Relaxed structures from a DFT study of these cases:
- bis(ethylbenzene)molybdenum adsorbed on a full inhibitor layer of butylphosphonic acid (bound by BuPO3H2 + OH* → PC4H10O3* + H2O; 5.4 per nm²) on amorphous Al2O3 with 7.2 OH per nm²
- the reaction [C4H10O3P]* + Mo(PhEt)2 → [C4H10O3P]Mo(PhEt)* + PhEt (Mo(PhEt)2 = bis(ethylbenzene)molybdenum) at a full inhibitor layer of butylphosphonic acid (bound by BuPO3H2 + OH* → PC4H10O3* + H2O; 5.4 per nm²) on amorphous Al2O3 with 7.2 OH per nm²
- the reaction O-H* + Mo(PhEt)2 → O-Mo(PhEt)(PhEt·H)* (Mo(PhEt)2 = bis(ethylbenzene)molybdenum) at a full inhibitor layer of butylphosphonic acid (bound by BuPO3H2 + OH* → PC4H10O3* + H2O; 5.4 per nm²) on amorphous Al2O3 with 7.2 OH per nm²
- bis(ethylbenzene)molybdenum adsorbed on a full inhibitor layer of butylphosphonic acid (bound by BuPO3H2 + OH* → PC4H10O3* + H2O; 5.4 per nm²), less one molecule per cell, on amorphous Al2O3 with 7.2 OH per nm²
- the reaction [C4H10O3P]* + Mo(PhEt)2 → [C4H10O3P]Mo(PhEt)* + PhEt (Mo(PhEt)2 = bis(ethylbenzene)molybdenum) at a full inhibitor layer of butylphosphonic acid (bound by BuPO3H2 + OH* → PC4H10O3* + H2O; 5.4 per nm²), less one molecule per cell, on amorphous Al2O3 with 7.2 OH per nm²
- the reaction O-H* + Mo(PhEt)2 → O-Mo(PhEt)(PhEt·H)* (Mo(PhEt)2 = bis(ethylbenzene)molybdenum) at a full inhibitor layer of butylphosphonic acid (bound by BuPO3H2 + OH* → PC4H10O3* + H2O; 5.4 per nm²), less one molecule per cell, on amorphous Al2O3 with 7.2 OH per nm²

They can include metastable forms and reference structures, such as a clean host or a free molecule. Learned potentials proposed many of the starting structures, and made any amorphous part.

A slab (Al36C24H68O73P6), relaxed in r2SCAN+rVV10 with the first 52 atoms held:
207
Lattice="10.3634 0 0 -0.0736 10.699 0 0 0 32.5" pbc="T T F"
H 0.559 4.656 6
H 9.607 0.713 6.199
H 5.632 10.403 6.731
O 0.467 5.129 6.829
O 9.748 10.666 6.761
H 9.216 6.821 7.071
O 5.081 10.394 7.52
H 5.85 3.325 7.611
H 1.074 0.032 7.696
O 8.667 6.339 7.703
O 9.895 2.857 7.856
O 7.309 9.059 7.923
O 7.394 1.112 8.008
O 5.21 2.731 8.013
O 2.407 3.369 8.13
Al 9.449 4.684 8.081
Al 1.776 5.05 8.104
O 2.843 6.349 8.106
Al 8.641 10.293 8.097
O 1.708 0.529 8.281
Al 1.059 2.227 8.485
Al 5.694 1.061 8.626
O 7.882 4.029 8.639
O 9.609 8.793 8.656
Al 8.473 2.212 8.85
Al 5.698 9.097 8.78
Al 8.071 7.672 8.858
O 3.776 9.044 9.201
Al 3.864 3.176 9.336
O 0.419 4.942 9.326
O 9.387 0.712 9.424
Al 3.141 7.388 9.432
O 4.031 1.361 9.509
O 6.329 7.542 9.528
Al 2.936 10.63 9.5
O 5.972 10.427 9.972
Al 6.879 4.149 10.114
O 0.801 2.328 10.245
O 5.134 4.168 10.174
Al 10.305 8.272 10.16
O 1.593 7.613 10.329
O 9.011 7.104 10.36
O 7.605 2.534 10.503
O 2.728 4.054 10.619
Al 0.226 0.58 10.739
O 4.096 6.629 10.674
Al 0.954 4.024 10.781
O 1.936 10.629 10.955
O 7.274 5.504 11.122
Al 5.875 6.843 11.183
O 9.971 9.604 11.252
Al 4.009 4.947 11.604
Al 8.901 5.94 11.698
Al 5.877 10.21 11.69
O 10.038 4.531 11.93
Al 8.234 1.939 12.053
Al 1.991 7.285 12.101
O 6.257 8.469 12.15
O 9.888 1.357 12.254
O 4.413 0.15 12.351
O 7.178 0.536 12.505
O 4.608 3.431 12.63
O 2.462 5.628 12.591
O 5.236 5.892 12.648
Al 2.541 10.347 12.646
O 0.302 7.471 12.678
Al 10.082 9.164 12.911
Al 4.163 1.795 13.112
O 2.775 8.556 13.098
O 7.757 3.226 13.221
O 2.479 1.456 13.302
O 8.593 6 13.444
O 0.892 10.285 13.472
Al 6.062 3.524 13.719
Al 0.738 1.342 13.79
Al 9.459 4.387 13.826
Al 6.997 8.451 13.787
O 8.716 8.65 13.851
Al 6.886 0.729 14.268
O 5.539 1.857 14.28
O 10.289 2.817 14.349
Al 2.109 5.364 14.307
Al 4.992 6.096 14.347
Al 9.765 7.03 14.42
O 0.415 5.499 14.579
O 6.217 9.817 14.636
O 6.167 7.304 14.823
O 3.344 6.603 14.875
O 5.748 4.644 15.016
O 8.328 1.004 15.121
O 2.775 3.955 15.109
O 0.811 8.128 15.137
Al 2.606 8.265 15.058
O 3.496 9.933 15.282
Al 9.052 2.484 15.608
O 8.58 4.169 15.567
H 2.852 10.606 15.596
O 1.133 0.791 15.68
H 6.573 6.901 15.688
O 8.94 7.211 16.038
H 0.491 8.376 16.016
Al 5.152 9.796 16.026
H 8.93 10.447 16.164
H 8.969 4.626 16.369
P 3.058 3.795 16.617
O 3.163 2.257 16.844
O 6.642 2.718 16.837
O 5.921 0.372 16.939
Al 6.109 4.467 16.873
O 6.888 6.108 16.85
O 9.585 10.223 16.882
P 0.309 0.747 16.951
O 2.595 8.167 16.977
O 9.866 2.049 17.121
O 4.336 4.447 17.093
O 5.041 8.478 17.146
H 0.793 4.072 17.341
P 8.334 6.569 17.294
H 1.725 5.567 17.399
H 3.84 2.085 17.609
C 1.76 4.492 17.613
P 6.173 1.614 17.809
O 9.131 5.425 17.831
H 7.682 8.74 17.912
P 3.773 8.06 17.967
H 2.223 0.841 18.296
C 1.222 0.44 18.439
H 8.203 0.625 18.505
C 8.037 7.879 18.483
H 1.229 10.054 18.493
O 4.889 1.917 18.574
O 3.94 6.712 18.598
O 6.455 4.388 18.709
H 10.174 7.865 18.923
H 3.786 10.257 18.926
C 7.452 1.237 19.007
C 2.101 4.265 19.086
H 7.194 7.548 19.099
H 7.936 2.183 19.264
H 2.078 3.194 19.31
H 3.125 4.591 19.256
C 3.56 9.255 19.302
C 9.24 8.235 19.365
H 9.338 9.321 19.412
H 0.311 2.06 19.546
H 2.496 9.237 19.539
H 4.777 6.374 19.583
C 0.591 1.015 19.71
H 4.852 2.877 19.831
H 1.191 6.069 19.768
H 10.025 0.489 19.922
H 6.452 10.236 19.932
H 0.177 4.662 19.987
P 6.029 4.628 20.13
C 1.212 5.014 20.065
C 6.88 0.525 20.235
O 5.455 6.033 20.376
H 5.281 8.482 20.413
H 6.002 1.068 20.592
O 4.963 3.557 20.565
C 4.323 8.972 20.607
H 2.408 1.533 20.737
H 8.306 4.788 20.665
H 9.032 6.587 20.707
C 9.085 7.677 20.772
C 1.518 0.92 20.919
H 1.805 10.593 21.033
H 3.183 7.22 21.095
H 4.556 9.929 21.08
H 8.592 10.401 21.117
C 7.435 4.408 21.209
H 8.12 8.008 21.176
H 7.574 3.326 21.3
H 0.8 7.689 21.339
C 7.855 0.377 21.396
C 1.747 4.877 21.484
H 2.785 5.213 21.538
H 8.327 1.344 21.602
C 3.51 8.139 21.587
C 10.212 8.073 21.706
H 1.741 3.836 21.81
H 2.603 8.697 21.838
H -0.061 9.16 21.785
H 0.309 2.302 22.082
C 0.834 1.352 22.211
H 1.166 5.459 22.203
H 0.097 0.615 22.534
H 7.201 6.126 22.478
H 6.683 9.56 22.491
C 7.317 5.044 22.59
H 5.174 7.256 22.646
H 10.062 7.68 22.715
C 7.114 10.549 22.658
H 9.437 5.055 22.9
C 4.261 7.811 22.867
H 6.38 0.512 22.982
H 1.555 1.478 23.02
H 6.412 4.687 23.093
C 8.54 4.751 23.45
H 4.534 8.722 23.406
H 3.651 7.199 23.535
H 7.829 10.465 23.479
H 8.628 3.668 23.597
H 8.424 6.541 24.663
C 8.493 5.458 24.796
H 7.622 5.143 25.376
H 9.384 5.251 25.39

A slab (Al36C24H68O73P6), relaxed in r2SCAN+rVV10 with the first 52 atoms held:
207
Lattice="10.3634 0 0 -0.0736 10.699 0 0 0 32.5" pbc="T T F"
H 0.559 4.656 6
H 9.607 0.713 6.199
H 5.632 10.403 6.731
O 0.467 5.129 6.829
O 9.748 10.666 6.761
H 9.216 6.821 7.071
O 5.081 10.394 7.52
H 5.85 3.325 7.611
H 1.074 0.032 7.696
O 8.667 6.339 7.703
O 9.895 2.857 7.856
O 7.309 9.059 7.923
O 7.394 1.112 8.008
O 5.21 2.731 8.013
O 2.407 3.369 8.13
Al 9.449 4.684 8.081
Al 1.776 5.05 8.104
O 2.843 6.349 8.106
Al 8.641 10.293 8.097
O 1.708 0.529 8.281
Al 1.059 2.227 8.485
Al 5.694 1.061 8.626
O 7.882 4.029 8.639
O 9.609 8.793 8.656
Al 8.473 2.212 8.85
Al 5.698 9.097 8.78
Al 8.071 7.672 8.858
O 3.776 9.044 9.201
Al 3.864 3.176 9.336
O 0.419 4.942 9.326
O 9.387 0.712 9.424
Al 3.141 7.388 9.432
O 4.031 1.361 9.509
O 6.329 7.542 9.528
Al 2.936 10.63 9.5
O 5.972 10.427 9.972
Al 6.879 4.149 10.114
O 0.801 2.328 10.245
O 5.134 4.168 10.174
Al 10.305 8.272 10.16
O 1.593 7.613 10.329
O 9.011 7.104 10.36
O 7.605 2.534 10.503
O 2.728 4.054 10.619
Al 0.226 0.58 10.739
O 4.096 6.629 10.674
Al 0.954 4.024 10.781
O 1.936 10.629 10.955
O 7.274 5.504 11.122
Al 5.875 6.843 11.183
O 9.971 9.604 11.252
Al 4.009 4.947 11.604
Al 8.9 5.942 11.698
Al 5.876 10.21 11.692
O 10.036 4.532 11.929
Al 8.229 1.94 12.055
Al 1.988 7.285 12.099
O 6.26 8.464 12.147
O 4.411 0.154 12.349
O 9.886 1.359 12.253
O 7.173 0.54 12.503
O 4.608 3.44 12.634
O 2.461 5.628 12.584
Al 2.541 10.348 12.646
O 5.24 5.896 12.654
O 0.301 7.473 12.682
Al 10.075 9.164 12.911
Al 4.16 1.802 13.108
O 2.775 8.554 13.095
O 7.753 3.232 13.218
O 2.476 1.457 13.301
O 8.592 6.003 13.445
O 0.891 10.282 13.466
Al 6.061 3.531 13.729
Al 0.731 1.338 13.785
Al 9.459 4.385 13.822
Al 6.992 8.444 13.787
O 8.712 8.648 13.857
Al 6.88 0.729 14.271
O 5.537 1.864 14.276
O 10.297 2.817 14.35
Al 2.118 5.356 14.298
Al 4.991 6.097 14.352
Al 9.767 7.03 14.424
O 0.422 5.498 14.571
O 6.189 9.815 14.599
O 3.343 6.603 14.864
O 6.15 7.317 14.851
O 5.742 4.651 15.037
Al 2.605 8.26 15.048
O 8.34 0.998 15.096
O 2.837 3.965 15.091
O 0.812 8.128 15.146
O 3.466 9.942 15.266
O 8.583 4.166 15.544
Al 9.047 2.479 15.603
H 2.809 10.604 15.582
O 1.114 0.769 15.674
H 6.566 6.919 15.708
O 8.935 7.214 16.048
H 0.483 8.397 16.016
Al 5.126 9.84 15.991
H 8.919 10.422 16.163
H 8.959 4.618 16.363
P 3.055 3.783 16.61
O 5.969 0.438 16.801
O 3.113 2.242 16.83
O 6.689 2.747 16.834
P 0.293 0.729 16.948
H 0.788 4.201 16.863
Al 6.107 4.475 16.893
O 6.89 6.116 16.885
O 9.569 10.205 16.885
O 2.647 8.133 16.966
O 9.855 2.032 17.119
O 4.335 4.379 17.15
O 5.052 8.659 17.242
H 1.742 5.587 17.337
P 8.355 6.541 17.3
C 1.659 4.499 17.446
H 3.823 2.048 17.56
P 6.188 1.614 17.756
O 9.153 5.367 17.772
P 3.816 8.041 17.968
H 7.743 8.681 18.07
H 2.189 0.904 18.303
C 1.222 0.419 18.424
O 4.164 6.666 18.443
H 1.32 10.042 18.433
H 8.097 0.443 18.537
O 4.885 1.875 18.502
C 8.149 7.795 18.565
H 10.305 8.001 18.626
O 6.509 4.347 18.725
C 1.458 4.114 18.919
C 7.422 1.176 18.984
H 1.91 3.137 19.118
H 0.38 4.005 19.066
H 8.017 2.075 19.166
H 7.373 7.436 19.247
C 9.454 8.107 19.311
H 3.663 10.075 19.287
H 4.911 6.34 19.53
C 3.42 9.021 19.45
H 0.099 1.88 19.559
H 2.336 8.95 19.574
H 9.442 9.155 19.616
C 0.543 0.895 19.712
H 4.793 2.853 19.714
H 1.604 6.112 19.652
H 3.075 5.195 19.819
C 1.996 5.125 19.917
H 10.084 0.225 19.958
P 6.011 4.555 20.127
H 6.191 10.411 20.083
H 9.636 6.181 20.215
C 6.799 0.648 20.281
O 5.498 5.981 20.375
O 4.864 3.533 20.458
C 9.684 7.226 20.536
H 6.046 1.353 20.64
H 5.161 8.436 20.606
H 2.306 1.68 20.658
C 4.072 8.463 20.716
H 3.761 7.423 20.819
C 1.521 0.947 20.878
H 0.341 7.382 20.899
H 8.152 4.925 21.022
H 1.954 10.687 20.96
H 7.682 3.237 21.078
H 8.416 10.312 21.113
C 7.331 4.253 21.285
C 7.825 0.435 21.384
C 1.642 4.778 21.353
H 7.67 7.384 21.384
H 8.462 1.321 21.46
H 0.562 4.65 21.483
H 2.129 3.85 21.66
C 8.717 7.486 21.686
H 1.968 5.56 22.044
C 3.727 9.165 22.022
H 4.112 10.191 22.027
H 0.285 2.209 22.141
H 8.85 8.491 22.091
H 2.639 9.243 22.125
C 0.854 1.278 22.205
H 0.164 0.485 22.505
H 8.889 6.783 22.505
C 7.185 0.147 22.731
H 6.504 9.941 22.688
C 6.951 4.386 22.758
H 6.532 0.969 23.038
H 1.592 1.398 23.001
H 6.064 3.777 22.966
H 6.672 5.423 22.972
H 5.342 8.191 23.108
C 4.27 8.377 23.21
H 3.783 7.401 23.27
H 8.353 2.913 23.446
H 8.985 4.545 23.44
H 7.936 0.006 23.512
C 8.092 3.953 23.672
H 4.105 8.898 24.154
C 7.748 4.088 25.147
H 6.877 3.48 25.401
H 7.514 5.124 25.4
H 8.576 3.767 25.781

A slab (Al36C32H78MoO73P6), relaxed in r2SCAN+rVV10 with the first 52 atoms held:
226
Lattice="10.3634 0 0 -0.0736 10.699 0 0 0 37.5" pbc="T T F"
H 0.559 4.656 6
H 9.607 0.713 6.199
H 5.632 10.403 6.731
O 0.467 5.129 6.829
O 9.748 10.666 6.761
H 9.216 6.821 7.071
O 5.081 10.394 7.52
H 5.85 3.325 7.611
H 1.074 0.032 7.696
O 8.667 6.339 7.703
O 9.895 2.857 7.856
O 7.309 9.059 7.923
O 7.394 1.112 8.008
O 5.21 2.731 8.013
O 2.407 3.369 8.13
Al 9.449 4.684 8.081
Al 1.776 5.05 8.104
O 2.843 6.349 8.106
Al 8.641 10.293 8.097
O 1.708 0.529 8.281
Al 1.059 2.227 8.485
Al 5.694 1.061 8.626
O 7.882 4.029 8.639
O 9.609 8.793 8.656
Al 8.473 2.212 8.85
Al 5.698 9.097 8.78
Al 8.071 7.672 8.858
O 3.776 9.044 9.201
Al 3.864 3.176 9.336
O 0.419 4.942 9.326
O 9.387 0.712 9.424
Al 3.141 7.388 9.432
O 4.031 1.361 9.509
O 6.329 7.542 9.528
Al 2.936 10.63 9.5
O 5.972 10.427 9.972
Al 6.879 4.149 10.114
O 0.801 2.328 10.245
O 5.134 4.168 10.174
Al 10.305 8.272 10.16
O 1.593 7.613 10.329
O 9.011 7.104 10.36
O 7.605 2.534 10.503
O 2.728 4.054 10.619
Al 0.226 0.58 10.739
O 4.096 6.629 10.674
Al 0.954 4.024 10.782
O 1.936 10.629 10.955
O 7.274 5.504 11.122
Al 5.875 6.843 11.183
O 9.971 9.604 11.252
Al 4.009 4.947 11.604
Al 8.899 5.936 11.692
Al 5.883 10.214 11.687
O 10.033 4.521 11.936
Al 8.232 1.948 12.046
Al 1.986 7.282 12.083
O 6.255 8.475 12.162
O 9.888 1.358 12.26
O 4.424 0.159 12.361
O 7.187 0.54 12.514
O 2.463 5.634 12.585
Al 2.552 10.356 12.636
O 4.615 3.457 12.659
O 5.239 5.899 12.666
O 0.302 7.468 12.684
Al 10.078 9.163 12.912
Al 4.174 1.812 13.107
O 2.773 8.553 13.084
O 7.754 3.226 13.23
O 2.486 1.467 13.285
O 8.584 5.991 13.442
O 0.899 10.284 13.476
Al 0.749 1.347 13.758
Al 6.065 3.549 13.767
Al 9.435 4.367 13.819
Al 6.989 8.468 13.797
O 8.714 8.648 13.867
Al 6.893 0.753 14.269
O 5.542 1.874 14.298
Al 2.097 5.362 14.283
O 10.304 2.803 14.358
Al 4.984 6.094 14.362
Al 9.756 7.016 14.411
O 0.406 5.482 14.575
O 6.212 9.843 14.649
O 6.151 7.318 14.84
O 3.325 6.606 14.889
Al 2.583 8.285 14.984
O 2.78 3.946 15.083
O 5.712 4.648 15.099
O 0.794 8.12 15.13
O 8.293 1.015 15.195
O 3.438 9.968 15.229
H 2.76 10.621 15.538
Al 9.097 2.465 15.629
O 8.557 4.121 15.551
O 1.194 0.794 15.686
H 6.557 6.954 15.7
O 8.928 7.154 16.04
H 0.466 8.438 15.984
Al 5.083 9.91 15.976
H 8.957 10.456 16.166
H 8.889 4.588 16.377
P 2.968 3.821 16.601
O 5.74 0.546 16.868
O 3.176 2.325 16.91
H 0.69 4.141 16.877
O 6.854 6.143 16.936
O 2.588 8.231 16.943
O 9.637 10.2 16.852
P 0.363 0.72 16.955
Al 6.025 4.539 17.029
O 9.912 2.016 17.14
O 6.602 2.838 17.111
O 4.197 4.587 17.122
O 5.031 8.63 17.156
H 1.562 5.578 17.318
P 8.343 6.522 17.306
C 1.554 4.488 17.438
H 3.81 2.172 17.74
O 9.073 5.306 17.786
H 4.003 5.886 17.828
P 6.068 1.626 17.904
P 3.772 8.12 17.9
H 7.893 8.704 18.038
H 2.269 0.829 18.315
C 1.282 0.384 18.429
H 8.093 0.53 18.438
O 4.031 6.698 18.409
H 1.341 10.001 18.431
C 8.267 7.809 18.543
H 0.086 7.767 18.553
O 4.8 1.926 18.704
C 1.423 4.087 18.91
O 6.007 4.684 18.915
C 7.315 1.016 19.032
H 1.786 3.065 19.046
H 0.352 4.076 19.13
C 9.628 8.07 19.215
H 7.511 7.526 19.284
H 9.74 9.146 19.348
C 3.526 8.979 19.45
H 3.859 10.018 19.355
H 7.78 1.892 19.493
H 0.244 1.874 19.626
H 2.445 9.007 19.59
C 0.627 0.858 19.733
H 1.812 6.026 19.723
H 6.358 9.841 19.657
H 3.206 4.972 19.766
C 2.123 4.992 19.909
H 10.123 0.237 19.953
C 6.766 0.078 20.117
H 5.193 2.573 20.108
H 8.444 3.761 20.168
H 8.253 5.47 20.17
P 6.204 4.519 20.405
H 9.943 6.309 20.395
H 5.217 8.145 20.546
H 5.891 0.529 20.59
C 9.767 7.372 20.565
H 2.45 1.465 20.716
C 7.958 4.575 20.717
H 3.746 7.26 20.727
C 4.139 8.276 20.669
H 8.586 9.978 20.739
C 1.62 0.765 20.883
O 5.657 3.058 20.853
H 1.994 10.474 20.861
H 1.492 7.764 20.993
H 8.817 7.45 21.105
C 7.737 10.494 21.192
C 1.807 4.586 21.334
O 5.46 5.406 21.375
C 0.511 7.924 21.443
H 0.728 4.509 21.499
H 8.189 0.753 21.562
H 2.249 3.613 21.568
H 0.383 8.995 21.615
H 9.238 2.674 22.042
H 6.869 8.687 22.022
C 3.842 9.002 21.977
H 2.778 9.238 22.032
H 4.364 9.965 22.003
H 2.218 5.291 22.062
C 8.413 4.64 22.172
H 9.329 5.239 22.223
C 1.01 0.996 22.253
H 0.105 0.399 22.394
H 0.74 2.039 22.394
H 0.524 7.431 22.417
C 7.231 9.662 22.357
C 8.687 3.271 22.776
H 7.668 5.166 22.776
H 7.732 2.759 22.944
Mo 4.873 3.829 22.908
H 6.413 10.159 22.88
H 1.711 0.729 23.045
H 8.028 9.483 23.083
H 3.591 7.24 23.202
H 5.234 7.832 23.169
C 4.194 8.152 23.186
H 3.829 1.1 23.569
H 2.171 2.976 23.794
H 0.107 3.802 23.888
C 4.128 2.051 23.996
C 3.194 3.115 24.121
C 9.486 3.358 24.067
H 6.771 6.585 24.065
H 4.019 8.696 24.116
H 6.224 1.502 24.198
C 5.484 2.28 24.345
H 9.641 2.377 24.52
C 3.6 4.384 24.627
H 2.877 5.19 24.704
C 5.89 3.559 24.822
H 8.983 3.988 24.802
H 6.939 3.731 25.031
C 4.955 4.626 24.978
C 6.716 6.49 25.152
H 4.583 6.682 25.34
H 7.533 5.841 25.472
C 5.356 5.948 25.578
H 6.892 7.475 25.59
H 5.345 5.844 26.671

A slab (Al36C36H79MoO71P5), relaxed in r2SCAN+rVV10 with the first 52 atoms held:
228
Lattice="10.3634 0 0 -0.0736 10.699 0 0 0 37.5" pbc="T T F"
H 0.559 4.656 6
H 9.607 0.713 6.199
H 5.632 10.403 6.731
O 0.467 5.129 6.829
O 9.748 10.666 6.761
H 9.216 6.821 7.071
O 5.081 10.394 7.52
H 5.85 3.325 7.611
H 1.074 0.032 7.696
O 8.667 6.339 7.703
O 9.895 2.857 7.856
O 7.309 9.059 7.923
O 7.394 1.112 8.008
O 5.21 2.731 8.013
O 2.407 3.369 8.13
Al 9.449 4.684 8.081
Al 1.776 5.05 8.104
O 2.843 6.349 8.106
Al 8.641 10.293 8.097
O 1.708 0.529 8.281
Al 1.059 2.227 8.485
Al 5.694 1.061 8.626
O 7.882 4.029 8.639
O 9.609 8.793 8.656
Al 8.473 2.212 8.85
Al 5.698 9.097 8.78
Al 8.071 7.672 8.858
O 3.776 9.044 9.201
Al 3.864 3.176 9.336
O 0.419 4.942 9.326
O 9.387 0.712 9.424
Al 3.141 7.388 9.432
O 4.031 1.361 9.509
O 6.329 7.542 9.528
Al 2.936 10.63 9.5
O 5.972 10.427 9.972
Al 6.879 4.149 10.114
O 0.801 2.328 10.245
O 5.134 4.168 10.174
Al 10.305 8.272 10.16
O 1.593 7.613 10.329
O 9.011 7.104 10.36
O 7.605 2.534 10.503
O 2.728 4.054 10.619
Al 0.226 0.58 10.739
O 4.096 6.629 10.674
Al 0.954 4.024 10.782
O 1.936 10.629 10.955
O 7.274 5.504 11.122
Al 5.875 6.843 11.183
O 9.971 9.604 11.252
Al 4.009 4.947 11.604
Al 8.912 5.922 11.703
Al 5.871 10.234 11.7
O 10.039 4.516 11.926
Al 8.253 1.918 12.031
Al 2.002 7.265 12.105
O 6.246 8.498 12.181
O 9.9 1.352 12.27
O 4.415 0.18 12.375
O 7.188 0.536 12.546
O 4.598 3.428 12.57
O 2.465 5.608 12.607
O 5.244 5.9 12.625
O 0.307 7.454 12.69
Al 2.542 10.345 12.656
Al 10.085 9.155 12.912
Al 4.142 1.823 13.14
O 7.789 3.244 13.125
O 2.788 8.546 13.078
O 2.461 1.467 13.319
Al 6.096 3.558 13.549
O 8.612 5.97 13.461
O 0.895 10.273 13.47
Al 0.726 1.329 13.829
Al 6.997 8.547 13.816
Al 9.37 4.326 13.869
O 8.724 8.648 13.864
Al 6.876 0.788 14.316
O 5.564 1.947 14.258
Al 2.151 5.302 14.34
Al 5.023 6.113 14.32
O 10.248 2.795 14.425
Al 9.824 6.983 14.394
O 0.432 5.421 14.609
O 6.221 9.883 14.729
O 5.927 4.705 14.832
O 3.387 6.582 14.843
O 6.193 7.333 14.818
O 3.028 3.964 15.078
O 0.861 8.079 15.146
Al 2.662 8.236 15.061
O 3.468 9.929 15.246
O 8.239 1.066 15.28
O 8.354 4.055 15.627
H 2.805 10.581 15.568
O 1.09 0.728 15.676
H 6.511 7.151 15.728
Al 9.081 2.488 15.752
O 8.98 7.17 16.024
H 0.539 8.34 16.02
Al 5.094 9.917 16.095
H 8.829 10.514 16.267
Al 6.661 4.356 16.441
P 3.46 3.568 16.529
O 3.366 2.03 16.593
H 4.296 1.506 16.732
O 5.363 0.705 16.915
O 4.853 4.022 16.918
O 2.771 8.08 16.942
O 9.526 10.21 16.915
P 0.317 0.667 16.981
H 9.336 4.657 17.131
O 7.037 6.017 17.078
O 5.211 8.511 17.096
O 9.962 2.013 17.22
H 1.261 3.883 17.238
P 8.469 6.542 17.3
H 2.259 5.328 17.507
C 2.223 4.24 17.619
H 5.584 1.02 17.849
O 7.188 3.295 17.784
O 9.415 5.383 17.788
P 4 7.843 17.874
H 2.227 0.783 18.336
O 4.285 6.441 18.259
H 1.432 9.873 18.319
C 1.28 0.242 18.402
H 7.831 8.524 18.388
C 8.52 7.71 18.634
H 9.529 8.139 18.614
H 5.277 4.97 18.956
H 3.686 9.919 19.014
C 2.409 3.838 19.081
O 5.603 1.866 19.171
H 2.419 2.748 19.16
P 6.49 3.071 19.154
H 1.266 6.416 19.154
C 3.753 8.874 19.332
H 3.389 4.174 19.42
H 0.342 4.114 19.64
O 5.788 4.427 19.598
H 9.919 0.093 19.713
C 0.542 0.572 19.706
H 0.367 1.651 19.746
H 2.777 8.599 19.745
H 8.57 2.32 19.991
C 1.333 4.412 20.001
C 8.219 7.105 20.004
H 5.808 8.968 19.994
C 1.404 5.929 20.123
H 8.797 6.185 20.131
H 7.164 6.819 20.062
C 7.774 2.949 20.398
C 4.821 8.747 20.419
H 8.194 3.952 20.528
H 2.377 6.236 20.516
H 2.359 0.532 20.837
H 0.63 6.307 20.795
H 4.856 7.711 20.777
C 1.34 0.14 20.926
H 1.362 9.748 20.928
H 1.461 3.969 20.995
H 9.632 8.348 21.038
H 8.006 9 21.004
C 8.574 8.07 21.128
H 4.646 0.034 21.192
H 3.912 4.381 21.487
H 7.168 1.304 21.645
C 4.539 9.707 21.575
C 7.251 2.393 21.725
H 6.236 2.756 21.918
H 3.515 9.537 21.927
C 0.727 0.602 22.237
H 10.064 0.239 22.349
H 0.705 1.694 22.292
C 4.089 4.206 22.54
C 8.315 7.465 22.498
H 6.526 9.745 22.455
H 3.117 2.264 22.569
H 8.93 6.575 22.65
H 7.269 7.165 22.598
H 9.183 2.578 22.654
H 0.22 4.844 22.673
H 5.131 6.085 22.826
H 1.408 7.047 22.833
C 5.491 9.571 22.753
C 8.135 2.77 22.906
H 1.304 0.243 23.092
H 8.054 3.851 23.074
C 3.653 3.006 23.151
H 5.436 8.572 23.193
C 4.798 5.168 23.302
H 8.542 8.162 23.308
H 5.25 10.294 23.536
C 0.669 5.154 23.61
C 1.344 6.397 23.701
H 7.895 0.94 24.04
H 2.996 8.444 24.054
C 7.758 2.017 24.173
Mo 2.798 4.766 24.344
H 6.709 2.19 24.425
C 3.905 2.786 24.526
H 7.782 5.556 24.581
H 0.1 3.342 24.661
C 0.595 4.303 24.737
C 5.057 4.966 24.681
H 0.743 9.286 24.845
C 1.943 6.811 24.92
H 3.556 1.877 25.004
H 8.361 2.329 25.029
H 5.733 6.956 25.019
C 2.592 8.161 25.031
C 4.593 3.765 25.288
C 5.844 5.969 25.478
C 1.604 9.226 25.514
C 7.326 5.603 25.571
H 2.074 10.212 25.553
H 3.44 8.104 25.719
H 7.456 4.625 26.04
C 1.199 4.697 25.955
C 1.858 5.95 26.044
H 7.879 6.338 26.158
H 4.771 3.602 26.346
H 5.419 6.039 26.484
H 1.231 8.987 26.512
H 1.161 4.042 26.818
H 2.326 6.248 26.977
